Relaxed structures from a DFT study of interstitial H in amorphous InGaZnO4 (cooled at 270 K/ps)

They can include metastable forms and reference structures, such as a clean host or a free molecule. Learned potentials proposed many of the starting structures, and made any amorphous part.

A periodic cell (Ga24HIn24O96Zn24, charge +1), relaxed in r2SCAN:
169
Lattice="12.9055 0 0 0 12.9055 0 0 0 12.9055" pbc="T T T"
Zn 11.767 1.971 0.079
O 6.123 9.662 0.081
Zn 11.039 11.144 0.079
In 10.227 7.691 0.274
O 0.52 0.968 0.437
Ga 4.032 2.85 0.351
O 2.981 9.938 0.591
Zn 1.411 11.347 0.734
In 3.699 6.315 0.772
In 0.458 6.965 0.821
O 12.648 10.509 0.865
O 5.49 12.46 0.949
O 10.624 5.689 0.953
O 8.047 4.025 1.146
O 1.142 4.99 1.095
O 8.493 8.551 1.232
O 9.274 11.245 1.177
In 9.61 0.451 1.636
O 5.487 2.745 1.572
O 10.639 2.458 1.71
Zn 9.805 4.199 1.844
O 11.731 7.911 1.861
In 6.53 8.634 1.932
Ga 1.392 1.272 2.023
O 2.978 2.327 1.955
O 4.619 7.829 2.069
O 1.925 7.656 2.227
Ga 3.163 9.023 2.175
O 1.912 12.443 2.265
Ga 6.835 3.684 2.383
O 3.762 5.243 2.577
Zn 12.293 9.668 2.55
Zn 6.444 12.002 2.613
Zn 9.081 9.945 2.696
In 1.972 4.179 2.858
O 8.021 0.216 2.956
O 0.582 2.567 3.043
Zn 10.765 6.652 3.048
O 11.21 0.229 3.076
O 7.107 10.242 3.213
In 4.682 1.844 3.256
O 6.53 5.157 3.458
O 9.546 5.134 3.616
O 3.701 10.052 3.567
In 11.541 2.256 3.694
O 10.738 10.203 3.807
O 4.904 12.761 3.808
O 6.809 2.534 3.938
In 4.726 6.504 3.912
O 6.573 7.609 3.948
O 9.258 7.746 3.946
O 0.748 9.407 3.939
In 2.899 11.907 3.946
Ga 8.037 6.273 4.064
In 1.331 7.389 4.208
Ga 11.029 11.942 4.417
Ga 8.087 1.201 4.484
O 12.142 7.093 4.547
O 9.583 2.287 4.614
O 1.631 5.344 4.581
O 4.179 3.134 4.8
O 2.322 0.716 4.936
O 3.293 7.769 5.121
In 6.894 9.223 5.22
O 12.742 11.896 5.205
O 11.708 4.125 5.275
In 6.089 4.009 5.39
In 10.448 8.606 5.443
Ga 3.634 9.536 5.485
Ga 0.501 10.215 5.549
Zn 5.471 12.275 5.634
O 9.897 12.698 5.646
O 12.532 1.786 5.716
In 9.576 4.107 5.65
O 7.881 5.37 5.767
O 7.189 0.303 5.872
Ga 0.797 0.38 5.906
O 4.801 5.625 5.891
Ga 11.987 5.866 5.874
O 8.713 9.821 5.91
O 5.247 10.367 5.861
O 2.272 10.73 5.868
Zn 2.873 4.921 6.011
Zn 3.346 1.95 6.056
Ga 0.186 3.378 6.618
O 10.428 6.592 6.616
O 12.123 9.363 6.554
Zn 10.687 1.302 6.658
O 2.133 3.257 6.887
In 8.646 11.633 6.904
O 4.639 0.582 7.042
O 6.593 2.947 7.047
O 6.572 7.928 6.988
O 0.26 5.223 7.131
O 9.849 2.909 7.343
Zn 8.057 6.461 7.364
O 1.544 0.435 7.614
Ga 6.507 1.188 7.617
In 4.763 7.019 7.583
O 11.755 0.273 7.922
O 3.088 5.776 7.875
O 3.603 8.863 7.89
Ga 3.283 0.234 8.29
H 2.312 6.174 8.319
Zn 11.491 9.834 8.33
O 7.494 12.646 8.329
O 12.599 2.929 8.429
O 9.785 10.823 8.428
Zn 10.562 6.776 8.544
O 8.73 7.851 8.586
Ga 0.21 1.194 8.733
Zn 2.892 3.724 8.793
O 8.087 5.098 8.789
Zn 2.028 8.347 8.768
Ga 7.065 8.591 8.844
Zn 6.673 3.781 8.862
O 6.205 10.33 8.867
Ga 0.237 5.243 9.015
O 0.837 7.002 9.098
Ga 4.385 10.07 9.105
O 3.195 11.495 9.091
In 10.475 3.192 9.282
O 3.312 1.7 9.367
O 6.407 1.836 9.409
O 11.242 8.298 9.446
O 11.347 5.209 9.52
O 5.665 7.491 9.498
In 10.706 12.292 9.518
O 4.701 4.063 9.613
O 12.267 10.959 9.779
Ga 7.037 11.754 9.87
O 10.166 1.282 10.047
O 1.551 4.444 9.993
Ga 4.832 2.265 10.221
In 1.319 11.344 10.218
O 0.696 0.514 10.352
Zn 9.531 8.507 10.381
O 1.49 9.276 10.421
Zn 12.788 8.042 10.54
Ga 8.34 5.37 10.595
O 7.5 8.953 10.802
O 4.324 9.541 10.932
O 8.505 11.746 10.996
O 9.475 3.87 11.09
O 5.761 12.262 11.139
O 6.873 4.493 11.235
Zn 5.088 5.243 11.169
O 9.397 6.661 11.353
Ga 5.807 8.342 11.367
Zn 9.191 0.656 11.534
In 11.075 5.132 11.821
Zn 2.705 8.728 11.832
Ga 1.643 0.884 11.878
O 5.151 1.984 11.999
O 12.372 3.51 11.954
In 1.5 4.211 12.05
O 12.149 7.009 12.029
O 10.174 9.491 12.041
O 2.402 12.059 11.995
O 2.558 2.393 12.095
O 5.204 6.88 12.243
Zn 7.839 3.232 12.325
O 2.169 7.052 12.445
Ga 6.236 0.589 12.52
In 8.208 10.206 12.511
In 4.512 11.111 12.511
O 3.748 4.549 12.555
O 10.724 0.24 12.725
O 7.898 1.311 12.78

A periodic cell (Ga24HIn24O96Zn24, charge +1), relaxed in HSE06:
169
Lattice="12.9055 0 0 0 12.9055 0 0 0 12.9055" pbc="T T T"
Zn 11.754 1.967 0.086
O 6.12 9.648 0.094
Zn 11.023 11.12 0.105
In 10.213 7.661 0.286
O 0.515 0.973 0.433
Ga 4.034 2.85 0.355
O 2.986 9.957 0.598
Zn 1.398 11.356 0.748
In 3.713 6.31 0.763
In 0.463 6.956 0.821
O 10.602 5.67 0.925
O 12.64 10.509 0.891
O 5.512 12.442 0.921
O 1.139 4.988 1.079
O 8.036 3.99 1.152
O 9.255 11.235 1.179
O 8.483 8.528 1.251
In 9.604 0.437 1.629
O 5.468 2.752 1.594
O 10.623 2.445 1.717
Zn 9.789 4.199 1.842
O 11.723 7.878 1.859
In 6.525 8.636 1.945
Ga 1.391 1.293 2.012
O 2.973 2.346 1.97
O 4.616 7.836 2.072
O 1.897 7.674 2.234
Ga 3.154 9.015 2.164
O 1.909 12.47 2.261
Ga 6.823 3.689 2.388
O 3.75 5.266 2.571
Zn 12.284 9.635 2.562
Zn 6.445 12.007 2.603
Zn 9.067 9.947 2.698
In 1.961 4.196 2.837
O 8.017 0.236 2.942
O 0.561 2.589 3.01
O 11.183 0.217 3.084
Zn 10.763 6.656 3.086
O 7.096 10.237 3.217
In 4.672 1.86 3.27
O 6.526 5.159 3.468
O 3.665 10.081 3.536
O 9.538 5.135 3.614
In 11.538 2.23 3.67
O 10.722 10.202 3.818
O 4.891 12.78 3.802
O 6.811 2.55 3.944
In 4.725 6.506 3.907
In 2.887 11.933 3.935
O 6.571 7.608 3.954
O 9.254 7.738 3.988
O 0.731 9.39 3.958
Ga 8.035 6.267 4.078
In 1.325 7.382 4.206
Ga 11.025 11.935 4.429
Ga 8.076 1.214 4.471
O 9.595 2.272 4.623
O 1.645 5.344 4.56
O 12.15 7.089 4.561
O 4.195 3.122 4.82
O 2.296 0.715 4.932
O 3.292 7.78 5.086
In 6.895 9.209 5.232
O 12.743 11.904 5.205
O 11.683 4.157 5.306
In 6.084 4.015 5.397
Ga 3.627 9.549 5.419
In 10.431 8.629 5.462
Ga 0.496 10.222 5.547
In 9.571 4.088 5.643
Zn 5.481 12.273 5.623
O 12.551 1.826 5.678
O 9.922 12.686 5.679
O 7.897 5.355 5.769
O 5.244 10.355 5.822
O 2.271 10.725 5.848
O 7.203 0.304 5.861
Ga 0.776 0.393 5.922
O 4.804 5.638 5.883
Ga 11.96 5.894 5.905
O 8.693 9.834 5.933
Zn 2.876 4.93 6.004
Zn 3.312 1.947 6.054
O 12.107 9.384 6.546
Zn 10.71 1.33 6.626
Ga 0.185 3.415 6.596
O 10.427 6.65 6.642
O 2.128 3.28 6.885
In 8.645 11.646 6.914
O 4.652 0.579 7.035
O 6.6 2.942 7.034
O 6.572 7.915 6.998
O 0.262 5.252 7.128
O 9.862 2.917 7.349
Zn 8.069 6.47 7.366
O 1.61 0.488 7.59
Ga 6.499 1.186 7.607
In 4.761 7.029 7.585
O 11.876 0.35 7.857
O 3.095 5.785 7.873
O 3.599 8.842 7.924
Ga 3.324 0.23 8.298
H 2.313 6.176 8.303
Zn 11.479 9.826 8.334
O 7.436 12.61 8.313
O 12.62 2.971 8.42
O 9.832 10.913 8.423
Zn 10.565 6.781 8.575
O 8.729 7.871 8.6
Ga 0.31 1.267 8.717
Zn 2.912 3.742 8.8
Zn 6.682 3.778 8.845
O 8.079 5.112 8.792
Zn 2.024 8.335 8.8
Ga 7.055 8.566 8.87
O 6.193 10.296 8.889
Ga 0.245 5.218 9.014
O 0.848 6.974 9.119
Ga 4.379 10.046 9.121
O 3.204 11.487 9.082
In 10.488 3.184 9.28
O 3.34 1.696 9.368
O 6.415 1.837 9.394
In 10.851 12.361 9.422
O 11.356 5.199 9.518
O 5.65 7.475 9.501
O 11.244 8.31 9.466
O 4.72 4.06 9.613
O 12.331 10.985 9.711
Ga 6.992 11.742 9.87
O 10.187 1.262 10.028
O 1.553 4.423 10.005
Ga 4.853 2.268 10.222
In 1.353 11.348 10.209
O 0.719 0.531 10.328
Zn 9.526 8.491 10.404
O 1.484 9.282 10.435
Zn 12.792 8.015 10.547
Ga 8.352 5.352 10.594
O 7.487 8.911 10.825
O 4.324 9.531 10.949
O 8.401 11.705 11.041
O 9.494 3.859 11.069
O 5.692 12.274 11.109
O 6.892 4.489 11.245
Zn 5.107 5.226 11.183
O 9.409 6.641 11.348
Ga 5.797 8.325 11.378
Zn 9.2 0.561 11.498
In 11.079 5.125 11.816
Ga 1.635 0.877 11.878
Zn 2.688 8.753 11.855
O 5.154 1.99 12.003
O 12.37 3.509 11.961
O 12.156 6.989 12.041
O 2.375 12.052 11.991
O 2.552 2.377 12.123
In 1.495 4.183 12.054
O 10.155 9.46 12.072
Zn 7.849 3.21 12.322
O 5.213 6.865 12.258
Ga 6.234 0.576 12.485
O 2.183 7.074 12.48
In 8.194 10.173 12.525
In 4.525 11.098 12.515
O 3.741 4.541 12.557
O 10.71 0.224 12.733
O 7.897 1.288 12.717

A periodic cell (Ga24HIn24O96Zn24, charge -1), relaxed in r2SCAN:
169
Lattice="12.9055 0 0 0 12.9055 0 0 0 12.9055" pbc="T T T"
Zn 11.788 1.977 0.092
O 6.069 9.658 0.089
Zn 11.005 11.18 0.14
In 10.24 7.747 0.324
O 0.562 1.013 0.399
Ga 4.026 2.86 0.42
O 2.994 9.944 0.709
Zn 1.412 11.307 0.723
In 3.746 6.332 0.84
In 0.477 7.031 0.884
O 10.567 5.733 1.019
O 12.582 10.67 1.022
O 5.514 12.45 0.962
O 8.048 3.958 1.164
O 1.047 5.008 1.164
O 9.22 11.308 1.189
O 8.477 8.608 1.254
In 9.594 0.497 1.657
O 10.648 2.472 1.746
O 5.469 2.728 1.665
Zn 9.794 4.204 1.882
O 11.728 7.965 1.898
Ga 1.39 1.27 2.013
O 2.958 2.359 1.998
In 6.515 8.67 1.961
O 4.625 7.842 2.104
O 1.92 7.663 2.346
Ga 3.159 9.039 2.303
O 1.922 12.453 2.279
Ga 6.844 3.658 2.425
O 3.764 5.226 2.63
Zn 12.286 9.712 2.629
Zn 9.05 10.034 2.708
Zn 6.42 12.061 2.654
In 1.924 4.226 2.902
O 8.029 0.251 3.011
O 0.567 2.574 3.034
O 11.17 0.251 3.136
Zn 10.796 6.647 3.077
O 7.086 10.284 3.23
In 4.611 1.868 3.344
O 6.564 5.166 3.454
In 11.557 2.26 3.736
O 9.57 5.116 3.662
O 3.735 10.075 3.665
O 10.676 10.252 3.828
O 4.884 12.788 3.847
In 4.769 6.509 3.928
O 9.264 7.732 3.94
O 6.843 2.549 4.002
O 6.61 7.628 3.958
O 0.746 9.482 3.976
In 2.85 11.887 3.998
Ga 8.053 6.267 4.08
In 1.364 7.467 4.39
Ga 11.027 11.962 4.487
Ga 8.12 1.218 4.552
O 1.63 5.365 4.638
O 12.117 7.126 4.57
O 9.622 2.313 4.708
O 4.197 3.1 4.938
O 2.312 0.747 4.959
O 3.455 7.795 5.067
In 6.853 9.259 5.231
O 12.755 11.921 5.235
In 6.132 3.983 5.449
O 11.749 4.215 5.4
In 10.386 8.648 5.424
Ga 0.501 10.211 5.629
O 12.574 1.882 5.748
In 9.624 4.155 5.727
Ga 3.649 9.53 5.71
Zn 5.452 12.328 5.668
O 9.902 12.736 5.722
O 7.901 5.376 5.792
O 7.19 0.327 5.922
Ga 0.777 0.422 5.947
O 4.885 5.601 5.882
O 8.665 9.869 5.94
O 5.274 10.435 5.923
O 2.269 10.771 5.913
Zn 2.934 4.969 6.017
Ga 11.994 5.971 5.962
Zn 3.253 1.964 6.188
H 1.186 8.08 6.345
O 11.946 9.509 6.513
Zn 10.723 1.379 6.686
Ga 0.198 3.491 6.74
O 10.395 6.651 6.676
O 2.133 3.373 6.992
O 6.59 7.943 6.996
In 8.603 11.678 6.953
O 4.616 0.59 7.138
O 6.636 2.946 7.127
O 0.213 5.362 7.29
O 9.915 2.979 7.435
Zn 8.055 6.5 7.374
O 1.652 0.533 7.607
In 4.802 6.987 7.563
Ga 6.45 1.199 7.698
O 3.617 8.829 7.687
O 3.014 5.987 7.771
Zn 1.87 7.624 7.769
O 11.889 0.343 7.859
Zn 11.383 9.792 8.315
Ga 3.309 0.106 8.393
O 7.395 12.636 8.385
O 12.651 2.933 8.518
O 9.75 10.92 8.492
Zn 10.517 6.817 8.611
O 8.695 7.891 8.623
Ga 0.339 1.224 8.763
Zn 2.862 4.276 8.784
O 7.981 5.168 8.82
Ga 7.024 8.615 8.863
O 6.096 10.303 8.914
Zn 6.648 3.765 8.966
Ga 4.271 9.88 9.088
O 3.086 11.318 9.067
Ga 0.256 5.595 9.172
O 0.809 7.329 9.284
In 10.623 3.208 9.372
In 10.875 12.351 9.438
O 6.284 1.856 9.474
O 5.597 7.549 9.503
O 11.153 8.345 9.537
O 12.363 10.948 9.549
O 11.353 5.29 9.599
O 3.231 1.322 9.72
O 4.581 4.038 9.674
Ga 6.913 11.726 9.907
O 10.175 1.264 10.034
O 1.496 4.626 10.091
Ga 4.679 2.233 10.286
In 1.32 11.288 10.311
O 0.612 0.469 10.407
Zn 9.449 8.523 10.449
Ga 8.331 5.378 10.612
Zn 12.718 8.321 10.662
O 7.454 8.958 10.831
O 4.214 9.475 10.954
O 9.481 3.893 11.101
O 8.341 11.742 11.07
O 6.862 4.45 11.214
Zn 5.077 5.2 11.246
O 5.637 12.277 11.15
O 1.086 9.564 11.34
O 9.342 6.677 11.418
Ga 5.753 8.347 11.392
Zn 9.186 0.575 11.501
Ga 1.72 0.922 11.821
In 11.058 5.189 11.881
Zn 2.635 8.687 11.905
O 12.336 3.544 11.972
O 5.146 2.023 12.062
O 2.545 2.476 12.128
In 1.474 4.282 12.124
O 12.126 7.05 12.097
O 10.148 9.541 12.084
O 2.465 12.115 12.055
Zn 7.843 3.203 12.32
O 5.252 6.854 12.283
Ga 6.211 0.583 12.513
O 2.193 6.976 12.526
In 8.155 10.224 12.55
In 4.448 11.116 12.549
O 3.773 4.564 12.644
O 10.704 0.276 12.744
O 7.89 1.291 12.746

A periodic cell (Ga24HIn24O96Zn24, charge -1), relaxed in HSE06:
169
Lattice="12.9055 0 0 0 12.9055 0 0 0 12.9055" pbc="T T T"
Zn 11.779 1.953 0.089
O 6.059 9.653 0.105
Zn 10.991 11.152 0.171
In 10.218 7.703 0.344
O 0.563 1 0.391
Ga 4.032 2.86 0.432
O 2.999 9.967 0.727
Zn 1.398 11.313 0.742
In 3.749 6.332 0.834
In 0.477 7.021 0.89
O 5.529 12.446 0.938
O 10.539 5.697 0.976
O 12.573 10.646 1.042
O 1.056 5.009 1.142
O 8.036 3.899 1.174
O 9.186 11.296 1.182
O 8.455 8.58 1.276
In 9.557 0.483 1.618
O 10.624 2.445 1.73
O 5.448 2.729 1.696
Zn 9.778 4.194 1.879
O 11.708 7.914 1.906
Ga 1.393 1.282 2.002
O 2.951 2.373 2.015
In 6.5 8.669 1.974
O 4.61 7.853 2.109
Ga 3.138 9.04 2.312
O 1.922 12.472 2.279
Ga 6.828 3.661 2.437
O 1.886 7.681 2.361
O 3.748 5.247 2.624
Zn 12.266 9.669 2.638
Zn 9.019 10.036 2.702
Zn 6.396 12.064 2.653
In 1.91 4.24 2.882
O 8.003 0.276 2.981
O 0.535 2.595 2.974
O 11.121 0.208 3.11
Zn 10.785 6.648 3.135
O 7.061 10.28 3.234
In 4.593 1.871 3.361
O 6.555 5.17 3.458
In 11.552 2.187 3.677
O 9.558 5.112 3.653
O 3.665 10.098 3.674
O 10.641 10.24 3.829
In 4.758 6.513 3.924
O 4.848 12.797 3.856
O 6.842 2.568 4.017
O 6.594 7.628 3.969
O 9.243 7.716 3.995
O 0.717 9.462 3.992
In 2.793 11.908 4.024
Ga 8.039 6.255 4.097
In 1.343 7.459 4.399
Ga 8.104 1.227 4.529
Ga 11.016 11.941 4.48
O 1.634 5.365 4.612
O 12.104 7.129 4.604
O 9.633 2.292 4.684
O 2.204 0.725 4.979
O 4.197 3.057 4.975
O 3.445 7.795 5.057
In 6.845 9.25 5.243
O 12.741 11.914 5.218
In 10.348 8.677 5.446
In 6.11 3.975 5.464
O 11.704 4.286 5.478
Ga 0.481 10.206 5.631
O 12.566 1.945 5.677
In 9.609 4.114 5.704
Ga 3.625 9.536 5.688
Zn 5.461 12.319 5.664
O 9.946 12.73 5.75
O 7.916 5.349 5.796
O 7.215 0.315 5.905
O 4.881 5.601 5.867
O 5.262 10.417 5.897
O 2.241 10.757 5.927
Ga 0.674 0.422 6.039
Zn 2.92 4.984 6.014
Ga 11.942 6.033 6.03
O 8.634 9.892 5.964
Zn 3.148 1.949 6.175
H 1.177 8.078 6.346
O 11.924 9.506 6.504
Zn 10.761 1.408 6.638
Ga 0.175 3.55 6.715
O 10.367 6.741 6.733
O 2.097 3.417 6.984
O 6.606 7.922 7.003
In 8.619 11.701 6.961
O 4.66 0.571 7.143
O 6.656 2.937 7.118
O 0.216 5.42 7.304
O 9.914 2.958 7.431
Zn 8.098 6.508 7.372
In 4.804 7.008 7.536
O 1.775 0.642 7.589
O 12.116 0.419 7.724
Ga 6.456 1.195 7.692
O 3.617 8.829 7.683
O 3.038 5.999 7.769
Zn 1.873 7.622 7.785
Zn 11.392 9.78 8.319
Ga 3.381 0.106 8.409
O 7.381 12.619 8.377
O 12.657 2.977 8.504
O 9.85 11.031 8.461
Zn 10.52 6.842 8.673
O 8.692 7.915 8.657
Ga 0.494 1.336 8.761
Zn 2.883 4.317 8.8
O 7.976 5.183 8.823
Zn 6.658 3.764 8.947
Ga 7.014 8.594 8.886
O 6.105 10.284 8.923
Ga 4.288 9.85 9.094
O 3.134 11.319 9.064
Ga 0.264 5.589 9.184
O 0.822 7.318 9.311
In 11.086 12.417 9.292
In 10.631 3.202 9.353
O 12.515 10.986 9.373
O 6.3 1.861 9.466
O 5.551 7.577 9.492
O 11.363 5.287 9.601
O 11.159 8.382 9.577
O 3.271 1.315 9.739
O 4.599 4.035 9.681
Ga 6.896 11.716 9.902
O 10.277 1.226 9.988
O 1.5 4.617 10.105
Ga 4.71 2.238 10.296
In 1.384 11.289 10.292
O 0.646 0.493 10.373
Zn 9.44 8.513 10.483
Ga 8.346 5.355 10.609
Zn 12.735 8.302 10.689
O 7.431 8.919 10.858
O 4.207 9.48 10.968
O 9.503 3.871 11.069
O 8.299 11.691 11.077
O 5.619 12.277 11.139
O 6.885 4.443 11.227
Zn 5.1 5.18 11.273
O 1.065 9.601 11.342
Zn 9.232 0.482 11.425
O 9.357 6.651 11.406
Ga 5.73 8.344 11.407
Ga 1.724 0.909 11.826
In 11.067 5.174 11.873
Zn 2.61 8.734 11.94
O 12.338 3.534 11.98
O 2.461 12.109 12.048
O 5.162 2.027 12.076
In 1.466 4.244 12.128
O 12.131 7.029 12.114
O 10.123 9.501 12.129
O 2.546 2.458 12.155
Zn 7.858 3.175 12.316
O 5.253 6.846 12.293
Ga 6.227 0.571 12.486
O 2.204 7.021 12.565
In 8.136 10.194 12.559
In 4.454 11.118 12.557
O 10.694 0.245 12.738
O 7.919 1.253 12.662
O 3.77 4.558 12.652

A periodic cell (Ga24HIn24O96Zn24, charge +1), relaxed in r2SCAN:
169
Lattice="12.9055 0 0 0 12.9055 0 0 0 12.9055" pbc="T T T"
Zn 11.029 11.118 0.012
O 6.08 9.625 0.095
O 0.579 0.88 0.307
In 10.21 7.664 0.317
Ga 4.106 2.829 0.401
O 2.947 9.892 0.546
Zn 1.369 11.359 0.675
In 3.606 6.302 0.789
In 0.409 6.92 0.81
O 12.63 10.467 0.814
O 10.676 5.648 0.942
O 5.501 12.424 0.92
O 8.035 4.012 1.137
O 1.198 4.991 1.123
O 9.268 11.236 1.133
O 8.475 8.539 1.259
In 9.548 0.447 1.499
O 10.626 2.402 1.584
O 5.531 2.718 1.637
Zn 9.815 4.168 1.798
Ga 1.457 1.251 1.89
O 11.709 7.884 1.908
O 3.02 2.321 1.983
In 6.502 8.641 1.971
O 4.592 7.816 2.065
O 1.901 7.653 2.168
Ga 3.148 9.033 2.166
O 1.968 12.424 2.193
Ga 6.87 3.686 2.428
Zn 12.272 9.674 2.521
O 3.748 5.235 2.594
Zn 6.442 12.001 2.605
Zn 9.068 9.987 2.676
O 11.181 0.141 2.949
O 8.026 0.217 2.919
O 0.575 2.535 2.892
In 1.989 4.144 2.905
Zn 10.749 6.674 3.128
O 7.121 10.249 3.23
In 4.708 1.809 3.303
In 11.57 2.13 3.534
O 6.529 5.172 3.476
O 9.531 5.149 3.572
O 3.689 10.04 3.569
O 10.715 10.207 3.801
O 4.933 12.727 3.822
In 4.712 6.511 3.905
O 0.728 9.437 3.907
In 2.902 11.905 3.93
O 6.885 2.558 3.986
O 6.549 7.631 3.984
O 9.226 7.752 4.024
Ga 8.013 6.284 4.096
In 1.28 7.406 4.158
Ga 11.029 11.952 4.376
Ga 8.149 1.187 4.456
O 9.66 2.287 4.457
O 1.579 5.359 4.587
O 12.104 7.176 4.617
O 4.222 3.091 4.818
O 2.326 0.749 4.868
O 3.235 7.761 5.07
O 12.756 11.95 5.159
O 11.726 4.279 5.349
In 6.928 9.239 5.263
In 6.078 4 5.423
In 9.604 4.066 5.527
In 10.43 8.683 5.469
Ga 3.617 9.51 5.55
Ga 0.502 10.256 5.522
O 12.595 1.897 5.599
O 9.955 12.76 5.629
Zn 5.513 12.274 5.657
O 7.917 5.337 5.781
O 2.27 10.754 5.844
O 7.244 0.331 5.87
Ga 0.804 0.443 5.881
O 4.795 5.637 5.879
O 5.248 10.357 5.865
Ga 11.935 6.002 5.995
O 8.72 9.893 6.001
Zn 3.242 2.027 6.075
Zn 2.793 5.226 6.111
Ga 0.236 3.546 6.488
Zn 10.84 1.331 6.626
O 12.126 9.434 6.555
O 10.369 6.714 6.702
O 2.154 3.472 6.869
In 8.691 11.744 6.946
O 4.684 0.62 7.047
O 6.679 7.891 7.015
O 6.593 2.991 7.114
O 9.834 2.853 7.222
O 0.259 5.431 7.233
Zn 8.204 6.411 7.375
O 1.759 0.697 7.499
Ga 6.491 1.216 7.636
In 4.854 6.995 7.564
O 12.063 0.381 7.817
O 3.605 8.789 7.79
O 3.032 6.073 7.957
Ga 3.39 0.197 8.308
O 12.66 3.064 8.304
Zn 11.455 9.888 8.323
O 7.368 12.6 8.322
O 9.939 11.091 8.449
Zn 10.597 6.734 8.64
Ga 0.459 1.408 8.67
Zn 2.965 4.234 8.743
Zn 2.183 7.725 8.724
O 8.732 7.761 8.709
O 8.298 4.928 8.839
Zn 6.665 3.779 8.946
Ga 7.069 8.532 8.893
O 6.168 10.242 8.885
O 3.177 11.397 8.934
Ga 4.334 9.953 9.045
Ga 0.15 4.88 9.052
In 10.056 3.288 9.204
O 6.386 1.841 9.443
O 11.273 8.321 9.406
O 11.261 5.107 9.544
O 5.681 7.404 9.52
In 11.079 12.486 9.481
O 4.67 4.024 9.627
O 3.302 1.355 9.686
O 0.8 6.669 9.67
O 10.068 1.306 9.887
O 12.331 10.893 9.85
Ga 6.914 11.713 9.862
O 1.554 4.21 10.046
In 1.409 11.226 10.107
O 1.573 9.114 10.219
O 0.649 0.508 10.251
Ga 4.781 2.214 10.257
Zn 9.55 8.479 10.417
H 1.323 6.438 10.463
Zn 12.722 8.25 10.625
Ga 8.341 5.372 10.666
O 7.476 8.881 10.844
O 4.305 9.496 10.901
O 8.304 11.698 11.053
O 5.623 12.286 11.097
O 9.426 3.841 11.195
O 6.84 4.491 11.185
Zn 5.056 5.227 11.206
Zn 9.147 0.544 11.372
O 9.41 6.644 11.391
Ga 5.773 8.311 11.39
Ga 1.738 0.829 11.71
In 11.089 5.097 11.826
Zn 2.68 8.684 11.786
O 2.391 11.969 11.889
O 5.276 2.061 12.03
O 12.404 3.494 11.982
O 12.086 7.08 12.046
O 10.15 9.456 12.041
In 1.535 4.085 12.13
O 2.627 2.299 12.19
Zn 7.775 3.183 12.335
O 5.115 6.865 12.254
O 2.102 6.98 12.347
Ga 6.244 0.544 12.481
In 8.167 10.162 12.518
In 4.482 11.079 12.49
O 10.715 0.184 12.563
O 3.749 4.514 12.592
O 7.933 1.243 12.729
Zn 11.796 1.872 12.884
